Relaxed point defects in LaSb2AsLi6 (R3m)

Each is one defect in a periodic cell, named by the atoms that it adds and removes. Nearby atoms may have rearranged, and its site needn't be the most stable one. Unless it was free, the lattice is the bulk crystal's, which may come from another functional.

As in place of one La atom (As8La6Li42Sb14, charge -1, atomic moments summing to 0.5 μB), loosely relaxed in r2SCAN+rVV10:
70
Lattice="9.0446 7.8329 0 -2.2612 11.7493 0 0 5.2219 10.9949" pbc="T T T"
La 0.015 7.887 0.012
La 6.815 11.761 0.01
As 6.732 19.571 1.474
Sb -0.019 5.221 2.043
Sb 4.497 5.222 2.009
Sb 2.248 9.14 2.008
Sb 4.49 13.023 2.009
Sb 0.074 13.104 2.003
Sb 6.673 9.193 2.061
Sb 6.748 16.859 2.058
Li 0.005 2.594 2.848
Li 2.249 6.541 2.792
Li -0.034 10.444 2.856
Li 4.425 10.49 2.943
Li 6.757 14.248 2.901
Li 2.334 14.431 2.907
Li 4.505 18.282 2.867
Li 2.196 11.785 3.731
Li 2.243 3.967 3.779
Li 0.027 7.8 3.796
Li 4.464 7.796 3.773
Li 6.797 11.703 3.838
Li 4.579 15.683 3.833
Li 6.758 19.581 4.133
Li 6.706 9.132 4.837
Li 2.264 9.172 4.787
Li 0.016 13.069 4.8
Li 4.477 13.053 4.788
Li 6.787 16.931 4.831
Li 2.269 16.97 4.787
Li -0.014 5.211 4.941
Sb 2.303 6.567 5.644
Sb -0.01 10.434 5.697
Sb 4.523 10.476 5.741
Sb 2.232 14.384 5.712
Sb 6.716 14.362 5.688
Sb 4.527 18.275 5.713
Sb 6.774 22.112 5.671
Li 0 7.642 6.678
Li 4.525 7.855 6.66
Li 2.254 11.775 6.657
Li 6.962 11.832 6.713
Li 4.5 15.669 6.676
Li -0.181 15.781 6.67
Li 6.796 19.557 6.769
Li 2.134 9.095 7.518
Li 4.66 12.985 7.52
Li 0.015 13.235 7.547
Li 2.126 16.927 7.514
Li 6.861 16.833 7.564
Li 4.509 21 7.565
Li 2.161 6.483 8.53
Li 4.466 10.421 8.579
Li -0.016 10.529 8.554
Li 6.916 14.271 8.556
Li 2.343 14.352 8.56
Li 4.532 18.278 8.551
Li 6.784 22.327 8.556
As 0.009 7.977 9.24
As 0.131 15.628 9.24
As 6.698 11.699 9.276
As 2.268 11.778 9.297
As 4.606 15.672 9.281
As 2.25 19.577 9.28
As 6.794 19.657 9.323
Li 0.04 5.233 9.95
La 2.224 9.155 10.989
La 4.553 13.013 10.989
La 2.268 16.951 10.978
La 4.481 20.896 10.989

As in place of one La atom (As8La6Li42Sb14, charge -3, atomic moments summing to 0.5 μB), loosely relaxed in r2SCAN+rVV10:
70
Lattice="9.0446 7.8329 0 -2.2612 11.7493 0 0 5.2219 10.9949" pbc="T T T"
La 2.273 11.77 0.049
La 2.244 3.918 0.082
La 4.644 7.78 0.075
La 0.004 7.921 0.067
La 6.83 11.74 0.08
La 4.523 15.747 0.055
Sb 2.272 9.138 2.035
Sb 0.012 13.041 2.042
Sb 4.524 13.073 2.032
Sb -0.007 5.235 2.068
Sb 4.488 5.209 2.07
Sb 6.726 9.253 2.144
Sb 6.825 16.915 2.154
Li 4.527 18.313 2.69
Li 0.016 2.617 2.822
Li 2.261 6.546 2.848
Li 0.013 10.447 2.848
Li 4.472 10.489 2.899
Li 6.787 14.335 2.868
Li 2.271 14.363 2.855
Li 6.774 19.624 3.559
Li 6.8 11.762 3.692
Li 2.26 3.893 3.782
Li 0 7.837 3.822
Li 4.556 7.833 3.779
Li 2.234 11.769 3.786
Li 4.566 15.718 3.752
Li 2.295 9.159 4.802
Li -0.01 13.004 4.827
Li 4.498 13.086 4.808
Li 2.27 16.966 4.838
Li 0.01 5.222 4.948
Li 6.785 9.15 4.857
Li 6.77 17.035 4.879
Sb 2.32 6.575 5.679
Sb 0.036 10.394 5.74
Sb 4.507 10.492 5.748
Sb -2.222 14.309 5.702
Sb 2.232 14.374 5.74
Sb 6.745 14.408 5.702
Sb 4.5 18.29 5.747
Li 6.929 11.813 6.491
Li 0.013 7.65 6.701
Li 4.536 7.884 6.707
Li 2.228 11.791 6.733
Li 4.494 15.685 6.674
Li -0.11 15.784 6.693
Li 6.821 19.519 6.657
Li 2.048 9.085 7.553
Li 4.654 13.032 7.558
Li 2.18 16.969 7.611
Li 4.659 20.963 7.585
Li -0.127 13.269 7.652
Li 6.849 16.71 7.661
Li 2.154 6.472 8.535
Li 4.269 10.296 8.578
Li -0.023 10.572 8.609
Li 2.372 14.345 8.619
Li 4.563 18.291 8.592
Li 7.192 14.084 8.725
Li 6.771 22.659 8.706
As 6.401 11.496 8.868
As 0.058 8.024 9.276
As 0.216 15.658 9.278
As 4.656 15.661 9.308
As 2.226 19.537 9.33
As 6.803 19.728 9.316
As 2.245 11.778 9.368
Li -1.508 17.359 10.834
As 7.569 12.196 10.914

Sb in place of one Li atom (As7La7Li41Sb15, charge +2), loosely relaxed in r2SCAN+rVV10:
70
Lattice="9.0446 7.8329 0 -2.2612 11.7493 0 0 5.2219 10.9949" pbc="T T T"
La 2.253 3.897 0.125
La 0.021 7.834 0.134
La 4.51 7.838 0.114
La 6.792 11.744 0.1
La -2.249 11.768 0.115
La 2.234 11.754 0.137
La 4.52 15.667 0.059
Sb 6.776 9.143 2.044
Sb -0.032 5.207 2.097
Sb 4.513 5.211 2.089
Sb 2.257 9.125 2.112
Sb -0.02 13.042 2.116
Sb 4.512 13.051 2.077
Sb 6.755 16.966 2.077
Li 4.523 10.448 2.839
Li 4.514 18.291 2.843
Li -0.017 2.603 2.886
Li 2.244 6.518 2.883
Li -0.001 10.417 2.884
Li 2.257 14.355 2.894
Li 6.779 14.381 2.868
Li 4.492 7.814 3.738
Li 6.753 11.806 3.703
Li 4.529 15.615 3.72
Li 6.827 19.542 3.715
Li 2.315 3.954 3.753
Li -0.004 7.817 3.799
Li 2.186 11.766 3.766
Li 6.799 9.143 4.698
Li 6.825 16.987 4.844
Li -0.059 5.236 4.858
Li 2.253 9.075 4.873
Li -0.006 13.035 4.886
Li 4.524 13.073 4.86
Li 2.245 16.961 4.871
Sb 2.23 6.465 5.769
Sb 0.053 10.426 5.767
Sb 4.544 10.418 5.762
Sb 2.264 14.347 5.783
Sb 6.758 14.417 5.753
Sb 4.536 18.297 5.774
Sb 6.78 22.206 5.828
Li 0.001 7.817 6.695
Li 4.418 7.759 6.695
Li 2.273 11.742 6.747
Li 6.772 11.903 6.692
Li 4.511 15.674 6.737
Li 6.924 19.522 6.704
Li 0.036 15.657 6.761
Sb 4.532 20.895 7.47
Li 0.013 5.241 7.629
Li 2.188 9.09 7.648
Li 4.482 13.116 7.642
Li 6.821 16.928 7.6
Li 0.057 13.058 7.664
Li 2.241 16.927 7.67
Li 2.246 6.501 8.643
Li 0.033 10.435 8.636
Li 6.792 14.399 8.635
Li 4.477 10.466 8.681
Li 2.27 14.369 8.67
Li 4.528 18.231 8.693
Li 6.846 22.229 8.721
As 0.025 7.858 9.344
As 2.279 11.772 9.364
As 6.814 11.849 9.351
As 0.033 15.679 9.367
As 4.531 15.68 9.354
As 2.201 19.548 9.362
As 6.878 19.579 9.364

Sb in place of one Li atom (As7La7Li41Sb15, charge -2), relaxed in r2SCAN+rVV10:
70
Lattice="9.0446 7.8329 0 -2.2612 11.7493 0 0 5.2219 10.9949" pbc="T T T"
La 2.27 3.934 0.089
La 0.037 7.82 0.114
La 4.576 7.883 0.091
La 6.858 11.745 0.119
La 2.272 11.751 0.088
La 4.577 15.681 0.124
La 6.778 19.61 0.115
Sb 4.526 5.23 2.022
Sb 4.522 13.074 2.047
Sb 0.014 5.215 2.117
Sb 2.265 9.133 2.052
Sb 0.02 13.078 2.086
Sb 6.823 16.969 2.07
Sb 6.8 9.158 2.176
Li 4.501 10.479 2.823
Li 4.538 18.255 2.8
Li 0.016 2.61 2.938
Li 2.29 6.533 2.863
Li 0.002 10.471 2.906
Li 6.788 14.342 2.921
Li 2.272 14.389 2.884
Li 4.584 7.886 3.744
Li 2.251 3.922 3.828
Li 0.019 7.81 3.789
Li 2.291 11.767 3.811
Li 4.523 15.715 3.789
Li 6.755 11.666 3.907
Li 6.689 19.563 3.909
Li 2.203 9.149 4.82
Li 4.495 13.112 4.822
Li 6.803 16.898 4.85
Li 2.229 16.956 4.803
Li -0.009 5.209 4.875
Li -0.012 13.043 4.872
Li 6.711 9.117 5.185
Sb 4.348 10.549 5.603
Sb 4.519 18.125 5.603
Sb 2.258 6.529 5.724
Sb -0.045 10.441 5.778
Sb 6.792 14.306 5.794
Sb -2.232 14.38 5.8
Sb 2.241 14.382 5.768
Li 4.556 7.87 6.545
Li 0.026 7.811 6.686
Li 2.221 11.788 6.703
Li -0.006 15.687 6.738
Li 4.57 15.672 6.693
Li 6.684 11.57 6.794
Li 6.602 19.614 6.795
Li -0.179 5.143 7.612
Li 2.307 9.092 7.58
Li -0.087 13.001 7.639
Li 4.543 13.159 7.6
Li 2.277 17.015 7.57
Li 6.983 17.057 7.63
Sb 4.215 20.728 8.116
Li 2.172 6.451 8.565
Li 4.515 10.648 8.578
Li 2.251 14.388 8.634
Li 4.666 18.177 8.585
Li 0.188 10.435 8.663
Li 6.817 14.519 8.665
Li 6.757 22.167 8.691
As 0.064 7.9 9.318
As 2.348 11.806 9.33
As 4.553 15.716 9.348
As 2.09 19.48 9.266
As 6.848 12.085 9.392
As 0.007 15.676 9.357
As 7.124 19.444 9.397

Sb in place of one Li atom (As7La7Li41Sb15, charge +1, atomic moments summing to 0.5 μB), loosely relaxed in r2SCAN+rVV10:
70
Lattice="9.0446 7.8329 0 -2.2612 11.7493 0 0 5.2219 10.9949" pbc="T T T"
La 4.491 15.638 0.044
La 2.242 3.878 0.108
La 0.017 7.842 0.111
La 4.51 7.829 0.123
La 2.224 11.746 0.123
La 6.781 11.728 0.096
La -2.243 11.76 0.104
Sb -0.036 5.217 2.07
Sb 4.507 5.209 2.088
Sb 2.253 9.116 2.114
Sb 6.773 9.13 2.071
Sb -0.021 13.032 2.102
Sb 4.508 13.039 2.082
Sb 6.741 16.961 2.074
Li 0.002 2.615 2.839
Li 2.247 6.514 2.894
Li -0.013 10.423 2.89
Li 4.526 10.438 2.864
Li 2.249 14.352 2.892
Li 6.772 14.37 2.872
Li 4.512 18.285 2.879
Li 6.808 11.779 3.727
Li 4.516 15.613 3.741
Li 6.82 19.6 3.746
Li 2.266 3.916 3.783
Li -0.013 7.83 3.791
Li 4.505 7.824 3.808
Li 2.216 11.757 3.781
Li -0.01 5.267 4.832
Li 6.827 9.165 4.827
Li 6.799 16.992 4.848
Li 2.247 9.104 4.877
Li 0.032 13.045 4.866
Li 4.543 13.057 4.861
Li 2.245 16.958 4.872
Sb -2.171 14.429 5.691
Sb 6.78 14.4 5.748
Sb 2.255 6.514 5.779
Sb 0.027 10.436 5.771
Sb 4.524 10.43 5.784
Sb 2.293 14.342 5.781
Sb 4.522 18.288 5.807
Li 6.82 11.83 6.637
Li -0.012 7.831 6.69
Li 4.453 7.789 6.75
Li 2.275 11.733 6.74
Li 0.043 15.673 6.708
Li 4.529 15.667 6.735
Li 6.88 19.61 6.669
Li 0.009 5.242 7.578
Li 2.171 9.06 7.628
Li 0.081 13.074 7.624
Li 4.505 13.073 7.623
Li 6.808 16.989 7.599
Sb 4.535 20.933 7.649
Li 2.231 16.93 7.653
Li 0.031 10.446 8.636
Li 6.793 14.403 8.613
Li 6.875 22.234 8.641
Li 2.217 6.483 8.657
Li 4.433 10.427 8.694
Li 2.287 14.364 8.662
Li 4.485 18.234 8.7
As 0.005 7.86 9.339
As 6.821 11.823 9.321
As 0.024 15.66 9.341
As 2.286 11.784 9.367
As 4.536 15.665 9.36
As 2.107 19.492 9.428
As 6.865 19.579 9.352

Sb in place of one Li atom (As7La7Li41Sb15, charge -1, atomic moments summing to 0.5 μB), relaxed in r2SCAN+rVV10:
70
Lattice="9.0446 7.8329 0 -2.2612 11.7493 0 0 5.2219 10.9949" pbc="T T T"
La 2.26 3.937 0.102
La 0.03 7.826 0.108
La 4.569 7.863 0.098
La 2.262 11.745 0.097
La 6.833 11.737 0.122
La -2.25 11.78 0.114
La 4.568 15.674 0.122
Sb 4.515 5.222 2.043
Sb 0.005 5.22 2.108
Sb 2.264 9.13 2.061
Sb 0.015 13.07 2.083
Sb 4.524 13.067 2.064
Sb 6.813 16.972 2.08
Sb 6.793 9.147 2.153
Li 4.505 10.466 2.839
Li 4.53 18.259 2.825
Li 0.014 2.611 2.921
Li 2.282 6.531 2.873
Li 0.004 10.466 2.91
Li 6.786 14.35 2.918
Li 2.27 14.377 2.893
Li 2.257 3.923 3.827
Li 0.015 7.815 3.788
Li 4.566 7.871 3.765
Li 2.29 11.764 3.832
Li 4.52 15.705 3.789
Li 6.765 11.689 3.867
Li 6.704 19.571 3.877
Li 2.208 9.145 4.826
Li 4.503 13.108 4.828
Li 6.802 16.912 4.848
Li 2.233 16.955 4.816
Li -0.005 5.22 4.87
Li -0.007 13.044 4.865
Li 6.729 9.129 5.143
Sb 4.366 10.541 5.634
Sb 4.521 18.144 5.649
Sb 2.266 6.534 5.741
Sb -0.037 10.439 5.783
Sb 6.793 14.322 5.792
Sb -2.221 14.388 5.79
Sb 2.244 14.374 5.774
Li 4.557 7.878 6.582
Li 0.021 7.809 6.689
Li 6.705 11.642 6.741
Li 2.22 11.778 6.709
Li -0.001 15.692 6.733
Li 4.555 15.663 6.699
Li 6.681 19.596 6.751
Li -0.142 5.165 7.603
Li 2.263 9.1 7.559
Li -0.046 13.029 7.613
Li 4.513 13.14 7.588
Li 2.267 16.997 7.56
Li 6.936 17.009 7.602
Sb 4.333 20.793 8.053
Li 2.197 6.477 8.581
Li 4.462 10.599 8.58
Li 2.257 14.384 8.641
Li 4.628 18.157 8.605
Li 0.126 10.437 8.659
Li 6.804 14.476 8.659
Li 6.802 22.194 8.688
As 0.05 7.888 9.333
As 2.32 11.798 9.344
As 2.177 19.537 9.283
As 6.841 12.005 9.387
As 0.02 15.688 9.358
As 4.541 15.693 9.357
As 7.039 19.476 9.414

Li in place of one As atom (As6La7Li43Sb14, charge +2), relaxed in r2SCAN+rVV10:
70
Lattice="9.0446 7.8329 0 -2.2612 11.7493 0 0 5.2219 10.9949" pbc="T T T"
La 2.211 3.915 0.119
La 4.528 7.844 0.111
La -2.238 11.705 0.087
La 2.283 11.778 0.103
La 0.16 7.926 0.209
La 6.784 11.546 0.22
La 4.326 15.764 0.209
Sb -0.015 5.239 2.04
Sb 4.553 13.064 2.049
Sb 6.765 16.945 2.045
Sb 4.473 5.236 2.134
Sb 6.78 9.065 2.119
Sb 2.29 9.162 2.112
Sb -0.015 13.048 2.07
Li -0.001 2.622 2.906
Li 2.228 6.547 2.932
Li -0.001 10.441 2.887
Li 4.543 10.463 2.925
Li 2.259 14.345 2.899
Li 6.784 14.361 2.868
Li 4.514 18.231 2.957
Li 6.811 19.582 3.682
Li 2.282 3.911 3.809
Li -0.04 7.833 3.849
Li 4.512 7.84 3.848
Li 2.248 11.758 3.841
Li 6.776 11.77 3.887
Li 4.538 15.613 3.88
Li -0.005 5.226 4.825
Li -0.018 13.063 4.841
Li 6.773 16.972 4.841
Li 2.251 9.139 4.884
Li 6.79 9.119 4.887
Li 4.519 13.041 4.861
Li 2.25 16.958 4.883
Sb 2.257 6.53 5.78
Sb 4.528 10.432 5.776
Sb -0.012 10.461 5.774
Sb 2.258 14.343 5.772
Sb 6.787 14.365 5.765
Sb 4.527 18.241 5.822
Sb 6.773 22.209 5.789
Li 6.786 19.596 6.456
Li 4.544 7.793 6.695
Li 0.02 7.874 6.694
Li 2.285 11.724 6.706
Li 6.786 11.778 6.713
Li 4.496 15.638 6.728
Li -0.032 15.67 6.674
Li -0.005 5.353 7.498
Li 2.119 16.892 7.543
Li 2.398 9.047 7.574
Li 4.52 13.049 7.58
Li 0.14 13.119 7.551
Li 6.751 16.819 7.555
Li 4.368 20.987 7.601
Li 2.266 6.524 8.648
Li 0.197 10.342 8.554
Li 4.485 10.486 8.645
Li 6.791 14.315 8.633
Li 2.313 14.376 8.648
Li 4.311 18.15 8.578
Li 6.802 22.41 8.554
Li 6.734 19.551 9.169
As 0.046 15.679 9.338
As 2.269 19.633 9.343
As 0.004 7.842 9.355
As 6.777 11.723 9.35
As 2.257 11.782 9.359
As 4.582 15.657 9.376

Li in place of one Sb atom (As7La7Li43Sb13, charge +2), loosely relaxed in r2SCAN+rVV10:
70
Lattice="9.0446 7.8329 0 -2.2612 11.7493 0 0 5.2219 10.9949" pbc="T T T"
La 2.275 3.918 0.115
La 0.015 7.847 0.077
La 4.514 7.819 0.136
La 2.243 11.748 0.091
La 6.788 11.736 0.113
La 4.533 15.671 0.092
La 6.766 19.571 0.097
Sb -0.027 5.238 2.098
Sb 4.51 5.21 2.084
Sb 2.246 9.131 2.088
Sb 6.779 9.127 2.09
Sb -0.008 13.046 2.074
Sb 4.511 13.036 2.106
Sb 6.782 16.949 2.104
Li 6.771 14.356 2.638
Li 0.016 2.624 2.861
Li 2.269 6.517 2.889
Li 4.511 10.426 2.889
Li -0.018 10.452 2.867
Li 2.258 14.341 2.865
Li 4.522 18.285 2.893
Li 0.068 7.885 3.69
Li 6.794 11.641 3.716
Li 2.203 11.714 3.698
Li 4.412 15.711 3.747
Li 6.795 19.644 3.738
Li 2.322 3.88 3.775
Li 4.524 7.834 3.77
Li 0.127 5.159 4.81
Li 4.392 12.949 4.808
Li 6.77 17.114 4.809
Li 6.801 9.103 4.868
Li 2.268 9.151 4.874
Li 0.016 13.048 4.851
Li 2.237 16.977 4.865
Li 6.776 14.355 5.639
Sb 2.224 6.522 5.783
Sb -0.039 10.429 5.762
Sb 4.566 10.438 5.793
Sb 2.302 14.362 5.766
Sb 4.511 18.221 5.781
Sb 6.786 22.237 5.764
Li 4.503 7.83 6.705
Li 2.243 11.727 6.666
Li 0.035 15.633 6.676
Li 6.771 19.625 6.676
Li 0.091 7.897 6.787
Li 6.796 11.637 6.78
Li 4.423 15.711 6.779
Li 0.17 5.122 7.647
Li 0.01 13.028 7.626
Li 2.163 17.013 7.6
Li 4.497 20.794 7.632
Li 2.328 9.189 7.666
Li 4.398 12.965 7.713
Li 6.767 17.139 7.679
Li 0.024 10.449 8.649
Li 2.258 14.384 8.64
Li 6.778 22.165 8.633
Li 2.262 6.565 8.672
Li 4.552 10.431 8.668
Li 4.496 18.255 8.667
Li 6.797 14.362 8.757
As 0.013 7.851 9.349
As 2.284 11.765 9.325
As 6.777 11.781 9.336
As 4.579 15.647 9.344
As 0.009 15.689 9.332
As 2.283 19.597 9.35
As 6.794 19.59 9.332

Li in place of one La atom (As7La6Li43Sb14, charge -2), loosely relaxed in r2SCAN+rVV10:
70
Lattice="9.0446 7.8329 0 -2.2612 11.7493 0 0 5.2219 10.9949" pbc="T T T"
La 2.233 3.897 0.078
La 4.569 7.804 0.085
La -0.013 7.872 0.087
La 2.231 11.749 0.086
La 6.822 11.72 0.092
La 4.545 15.694 0.073
Li 6.735 19.562 0.315
Sb -0.04 13.036 2.036
Sb -0.013 5.223 2.097
Sb 4.498 5.214 2.079
Sb 2.253 9.121 2.078
Sb 6.786 9.133 2.064
Sb 4.509 13.042 2.055
Sb 6.767 16.966 2.066
Li -0.007 10.449 2.84
Li -0.004 2.604 2.864
Li 2.256 6.532 2.908
Li 4.522 10.44 2.866
Li 2.246 14.342 2.853
Li 6.771 14.36 2.894
Li 4.523 18.276 2.86
Li 6.792 19.574 3.575
Li 2.251 3.89 3.769
Li 4.556 7.846 3.797
Li -0.032 7.861 3.768
Li 2.227 11.745 3.794
Li 6.791 11.722 3.775
Li 4.523 15.665 3.779
Li 6.81 9.119 4.841
Li -0.031 13.038 4.819
Li 4.518 13.045 4.841
Li 6.769 16.986 4.837
Li -0.008 5.229 4.911
Li 2.266 9.129 4.855
Li 2.25 16.965 4.86
Sb 0.017 10.44 5.735
Sb 2.258 14.352 5.74
Sb 2.27 6.536 5.787
Sb 4.53 10.439 5.754
Sb 6.769 14.363 5.785
Sb 4.508 18.268 5.774
Sb 6.789 22.194 5.778
Li -0.001 7.819 6.685
Li 4.534 7.848 6.72
Li 2.271 11.752 6.717
Li 6.817 11.758 6.694
Li -0.009 15.687 6.678
Li 4.51 15.668 6.71
Li 6.8 19.57 6.664
Li 2.175 9.088 7.62
Li 4.626 13.02 7.611
Li -0.02 13.164 7.602
Li 6.83 16.9 7.62
Li 2.172 16.966 7.621
Li 4.568 20.952 7.614
Li -0.001 5.219 7.829
Li 4.502 10.424 8.63
Li -0.002 10.508 8.604
Li 2.32 14.347 8.618
Li 4.531 18.279 8.63
Li 2.211 6.507 8.74
Li 6.846 14.334 8.728
Li 6.798 22.26 8.724
As 0.009 7.953 9.288
As 6.749 11.73 9.306
As 0.108 15.638 9.288
As 4.586 15.679 9.349
As 6.794 19.635 9.334
As 2.288 11.767 9.358
As 2.264 19.579 9.358

La in place of one As atom (As6La8Li42Sb14, charge +2, atomic moments summing to 0.7 μB), loosely relaxed in r2SCAN+rVV10:
70
Lattice="9.0446 7.8329 0 -2.2612 11.7493 0 0 5.2219 10.9949" pbc="T T T"
La 2.187 3.921 0.047
La -2.226 11.665 0.047
La 4.522 7.806 0.056
La 0.368 8.029 0.08
La 6.825 11.302 0.133
La 2.298 11.809 0.052
La 4.134 15.892 0.139
Sb -0.099 5.246 2.002
Sb -0.02 13.054 2.028
Sb 4.579 13.105 1.954
Sb 6.752 16.861 1.997
Sb 4.383 5.274 2.147
Sb 6.789 8.982 2.141
Sb 2.318 9.221 2.117
Li -0.031 10.457 2.849
Li 2.246 14.356 2.833
Li 0.006 2.597 2.872
Li 2.174 6.58 2.893
Li 4.584 10.484 2.879
Li 4.515 18.187 2.939
Li 6.763 14.336 3.099
Li 2.289 3.918 3.79
Li 4.494 7.847 3.786
Li -0.012 7.871 3.82
Li 2.224 11.754 3.808
Li 4.459 15.632 3.847
Li 6.788 19.6 3.846
Li 6.819 11.677 3.877
Li -0.02 5.228 4.838
Li 4.538 13.043 4.813
Li -0.016 13.057 4.804
Li 6.764 16.944 4.833
Li 6.783 9.091 4.897
Li 2.252 9.154 4.877
Li 2.241 16.979 4.888
Sb 2.239 6.537 5.731
Sb 4.544 10.447 5.718
Sb 2.265 14.341 5.702
Sb -0.033 10.461 5.763
Sb 6.78 14.358 5.786
Sb 4.545 18.249 5.8
Sb 6.78 22.181 5.764
Li 4.529 7.819 6.629
Li -0.007 15.681 6.63
Li 0.018 7.863 6.67
Li 2.289 11.722 6.651
Li 6.811 11.767 6.689
Li 4.486 15.644 6.689
Li 6.779 19.587 6.719
Li 0.029 5.319 7.546
Li 4.545 13.035 7.549
Li 0.125 13.122 7.502
Li 2.347 9.061 7.57
Li 6.741 16.822 7.553
Li 2.167 16.972 7.562
Li 4.381 20.964 7.597
Li 2.338 14.393 8.537
Li 2.27 6.528 8.603
Li 0.118 10.371 8.605
Li 4.484 10.49 8.551
Li 6.791 14.303 8.582
Li 4.394 18.215 8.606
Li 6.8 22.343 8.605
As 0.048 7.759 9.299
As 2.336 11.769 9.287
As 6.771 11.804 9.297
As 0.09 15.719 9.266
As 4.547 15.654 9.318
As 2.222 19.644 9.267
La 6.794 19.575 10.931

La in place of one As atom (As6La8Li42Sb14, charge +4, atomic moments summing to 0.7 μB), loosely relaxed in r2SCAN+rVV10:
70
Lattice="9.0446 7.8329 0 -2.2612 11.7493 0 0 5.2219 10.9949" pbc="T T T"
La 2.174 3.898 0.039
La -2.201 11.67 0.03
La 2.299 11.828 0.038
La 4.532 7.841 0.06
La 0.452 8.087 0.1
La 6.834 11.218 0.162
La 4.032 15.926 0.157
Sb 4.588 13.107 1.918
Sb 6.77 16.852 1.946
Sb -0.091 5.26 1.957
Sb -0.015 13.049 2.017
Sb 2.35 9.251 2.14
Sb 4.365 5.296 2.18
Sb 6.784 8.958 2.157
Li 2.24 14.349 2.845
Li 0.007 2.595 2.876
Li 2.167 6.588 2.927
Li -0.03 10.464 2.861
Li 4.593 10.499 2.914
Li 4.513 18.175 2.966
Li 6.772 14.33 3.127
Li 2.295 3.899 3.824
Li 4.495 7.851 3.818
Li 2.215 11.758 3.848
Li -0.009 7.883 3.865
Li 6.82 11.671 3.916
Li 4.459 15.618 3.895
Li 6.8 19.612 3.851
Li -0.015 5.224 4.82
Li 4.535 13.036 4.808
Li -0.017 13.057 4.802
Li 6.763 16.95 4.831
Li 6.787 9.086 4.914
Li 2.26 9.156 4.889
Li 2.234 16.977 4.893
Sb 2.24 6.54 5.735
Sb 4.544 10.448 5.724
Sb 2.266 14.342 5.692
Sb -0.032 10.461 5.757
Sb 6.778 14.357 5.775
Sb 4.546 18.24 5.791
Sb 6.783 22.187 5.752
Li 4.534 7.821 6.629
Li -0.009 15.678 6.633
Li 0.013 7.863 6.668
Li 2.288 11.723 6.655
Li 6.812 11.767 6.686
Li 4.492 15.641 6.694
Li 6.777 19.594 6.708
Li 0.028 5.332 7.492
Li 2.346 9.045 7.543
Li 4.543 13.026 7.511
Li 0.152 13.13 7.481
Li 2.147 16.958 7.519
Li 6.754 16.812 7.551
Li 4.364 20.988 7.602
Li 4.461 10.492 8.532
Li 2.352 14.404 8.516
Li 4.371 18.196 8.541
Li 6.789 22.358 8.544
Li 2.262 6.513 8.59
Li 0.122 10.364 8.568
Li 6.798 14.286 8.558
As 0.036 7.773 9.307
As 2.312 11.773 9.298
As 6.758 11.764 9.296
As 0.081 15.689 9.288
As 4.572 15.662 9.324
As 2.241 19.622 9.269
La 6.762 19.605 10.986

La in place of one As atom (As6La8Li42Sb14, charge +6), loosely relaxed in r2SCAN+rVV10:
70
Lattice="9.0446 7.8329 0 -2.2612 11.7493 0 0 5.2219 10.9949" pbc="T T T"
La -2.199 11.65 0.023
La 2.296 11.837 0.033
La 2.163 3.897 0.057
La 4.523 7.834 0.062
La 0.524 8.112 0.167
La 6.824 11.173 0.162
La 3.947 15.964 0.182
Sb -0.118 5.281 1.909
Sb 4.62 13.13 1.868
Sb 6.762 16.845 1.927
Sb -0.024 13.037 2.024
Sb 4.339 5.304 2.209
Sb 6.778 8.947 2.195
Sb 2.376 9.269 2.187
Li 0.006 2.606 2.859
Li -0.026 10.459 2.888
Li 4.606 10.521 2.942
Li 2.24 14.335 2.854
Li 2.15 6.586 2.955
Li 4.499 18.165 2.986
Li 6.783 14.337 3.12
Li 4.484 7.854 3.833
Li 6.8 19.631 3.77
Li 2.322 3.884 3.855
Li -0.011 7.867 3.916
Li 6.834 11.664 3.941
Li 2.217 11.767 3.888
Li 4.46 15.608 3.93
Li -0.01 5.223 4.799
Li 4.546 13.035 4.805
Li -0.013 13.051 4.802
Li 6.769 16.964 4.819
Li 2.274 9.15 4.913
Li 6.79 9.08 4.925
Li 2.242 16.982 4.916
Sb 2.234 6.538 5.739
Sb 4.547 10.451 5.734
Sb 2.27 14.337 5.687
Sb 6.786 22.192 5.742
Sb -0.028 10.47 5.808
Sb 6.785 14.366 5.755
Sb 4.554 18.241 5.813
Li 4.534 7.806 6.624
Li -0.011 15.671 6.633
Li 6.764 19.61 6.557
Li 0.021 7.874 6.679
Li 2.3 11.721 6.678
Li 6.805 11.779 6.688
Li 4.485 15.637 6.7
Li 0.037 5.384 7.442
Li 2.392 9.02 7.53
Li 4.524 13.041 7.496
Li 0.181 13.132 7.465
Li 6.759 16.786 7.517
Li 2.112 16.934 7.512
Li 4.303 21.005 7.583
Li 0.224 10.317 8.532
Li 4.444 10.505 8.531
Li 6.804 14.262 8.539
Li 2.347 14.4 8.515
Li 4.307 18.134 8.527
Li 6.802 22.471 8.472
Li 2.257 6.512 8.589
As 0.015 7.794 9.308
As 6.775 11.717 9.304
As 2.285 11.78 9.321
As 4.572 15.643 9.329
As 0.066 15.669 9.293
As 2.254 19.607 9.272
La 6.759 19.621 10.97
